Relaxed structures: R3m MoS2(0001) on P63mc ZnO(0001)A

4 cells of MoS2(0001) on 4 of ZnO(0001)A, with [11-20] along [11-20]; the film is strained by +1.7% and +1.7% in the plane and −0.6% along its normal. The learned potential PET-MAD placed the film on the substrate, for up to three pairs of terminations. DFT then relaxed up to 6 Å on each side of the interface, with the rest of the substrate held and the rest of the film rigid, and the same atoms of each slab alone.

The interface (16 Mo, 36 O, 32 S and 36 Zn atoms), relaxed in r2SCAN+rVV10:
120
Lattice="6.4641 0 0 -3.232 5.5981 0 0 0 60.48" pbc="T T F"
O 1.612 0.902 7.544
O 3.259 3.75 7.548
O -0.032 3.749 7.55
Zn 0.236 2.005 8.126
Zn 2.99 2.005 8.123
Zn 1.613 4.393 8.116
Zn -1.618 4.667 8.053
O -0.012 1.861 10.066
O 3.242 1.861 10.062
O -1.617 4.666 10.103
O 1.615 4.678 10.059
Zn 1.615 0.912 10.702
Zn 4.846 0.931 10.705
Zn -0.019 3.743 10.7
Zn 3.249 3.742 10.7
O 1.616 0.933 12.671
O 4.848 0.933 12.671
O 0 3.732 12.671
O 3.232 3.732 12.671
Zn 0 1.866 13.297
Zn 3.232 1.866 13.297
Zn -1.616 4.665 13.297
Zn 1.616 4.665 13.297
O 0 1.866 15.272
O 3.232 1.866 15.272
O -1.616 4.665 15.272
O 1.616 4.665 15.272
Zn 1.616 0.933 15.898
Zn 4.848 0.933 15.898
Zn 0 3.732 15.898
Zn 3.232 3.732 15.898
O 1.616 0.933 17.873
O 4.848 0.933 17.873
O 0 3.732 17.873
O 3.232 3.732 17.873
Zn 0 1.866 18.499
Zn 3.232 1.866 18.499
Zn -1.616 4.665 18.499
Zn 1.616 4.665 18.499
O 0 1.866 20.474
O 3.232 1.866 20.474
O -1.616 4.665 20.474
O 1.616 4.665 20.474
Zn 1.616 0.933 21.099
Zn 4.848 0.933 21.099
Zn 0 3.732 21.099
Zn 3.232 3.732 21.099
O 1.616 0.933 23.075
O 4.848 0.933 23.075
O 0 3.732 23.075
O 3.232 3.732 23.075
Zn 0 1.866 23.7
Zn 3.232 1.866 23.7
Zn -1.616 4.665 23.7
Zn 1.616 4.665 23.7
O 0.001 1.864 25.72
O 3.254 1.896 25.682
O -1.627 4.656 25.676
O 1.655 4.665 25.683
Zn 1.659 0.924 26.235
Zn 0.015 3.77 26.236
Zn 4.824 0.917 26.288
Zn 3.244 3.737 26.36
O 1.7 0.921 28.213
O 0.034 3.807 28.215
O 4.805 0.905 28.306
O 3.261 3.746 28.381
Zn -0.004 1.861 28.506
Zn -1.561 4.695 28.93
Zn 3.226 1.873 29
Zn 1.622 4.653 29
O 0.542 2.172 30.322
S -1.36 4.809 31.345
S 3.482 2.013 31.469
S 1.874 4.802 31.473
S 0.36 2.065 31.817
Mo 5.079 1.064 33.031
Mo 3.602 3.938 33.008
Mo 1.954 0.9 33.072
Mo 0.143 4.031 33.072
S 0.29 2.025 34.533
S 1.901 4.793 34.548
S 3.488 2.042 34.553
S -1.4 4.786 34.733
S 0.286 0.156 37.663
S 3.518 0.156 37.663
S -1.33 2.955 37.663
S 1.902 2.955 37.663
Mo 0.286 2.022 39.204
Mo 3.518 2.022 39.204
Mo -1.33 4.821 39.204
Mo 1.902 4.821 39.204
S 0.286 0.156 40.745
S 3.518 0.156 40.745
S -1.33 2.955 40.745
S 1.902 2.955 40.745
S 1.902 1.089 43.829
S 5.134 1.089 43.829
S 0.286 3.888 43.829
S 3.518 3.888 43.829
Mo 0.286 0.156 45.371
Mo 3.518 0.156 45.371
Mo -1.33 2.955 45.371
Mo 1.902 2.955 45.371
S 1.902 1.089 46.912
S 5.134 1.089 46.912
S 0.286 3.888 46.912
S 3.518 3.888 46.912
S 0.285 2.03 49.939
S 3.517 2.03 49.939
S -1.331 4.829 49.939
S 1.901 4.829 49.939
Mo 1.901 1.095 51.479
Mo 5.133 1.095 51.479
Mo 0.285 3.894 51.479
Mo 3.517 3.894 51.479
S 0.285 2.029 53.02
S 3.517 2.029 53.02
S -1.331 4.828 53.02
S 1.901 4.828 53.02

The strained slab of R3m MoS2(0001) alone (16 Mo and 32 S atoms), relaxed in r2SCAN+rVV10:
48
Lattice="6.4641 0 0 -3.232 5.5981 0 0 0 34.56" pbc="T T F"
S 0.33 2.039 6.538
S 3.562 2.039 6.538
S -1.286 4.838 6.538
S 1.946 4.838 6.538
Mo 1.947 1.106 8.075
Mo 5.178 1.106 8.075
Mo 0.33 3.905 8.075
Mo 3.562 3.905 8.075
S 0.33 2.039 9.611
S 3.562 2.039 9.611
S -1.286 4.838 9.611
S 1.946 4.839 9.611
S 0.33 0.176 12.659
S 3.562 0.176 12.659
S -1.286 2.975 12.659
S 1.946 2.975 12.659
Mo 0.33 2.042 14.2
Mo 3.562 2.042 14.2
Mo -1.286 4.841 14.2
Mo 1.946 4.841 14.2
S 0.33 0.176 15.741
S 3.562 0.176 15.741
S -1.286 2.975 15.741
S 1.946 2.975 15.741
S 1.946 1.109 18.825
S 5.178 1.109 18.825
S 0.33 3.908 18.825
S 3.562 3.908 18.825
Mo 0.33 0.176 20.367
Mo 3.562 0.176 20.367
Mo -1.286 2.975 20.367
Mo 1.946 2.975 20.367
S 1.946 1.109 21.907
S 5.178 1.109 21.907
S 0.33 3.908 21.907
S 3.562 3.908 21.907
S 0.329 2.05 24.935
S 3.561 2.05 24.935
S -1.287 4.849 24.935
S 1.945 4.849 24.935
Mo 1.945 1.115 26.475
Mo 5.177 1.115 26.475
Mo 0.329 3.914 26.475
Mo 3.561 3.914 26.475
S 0.329 2.049 28.016
S 3.561 2.049 28.016
S -1.287 4.848 28.016
S 1.945 4.848 28.016
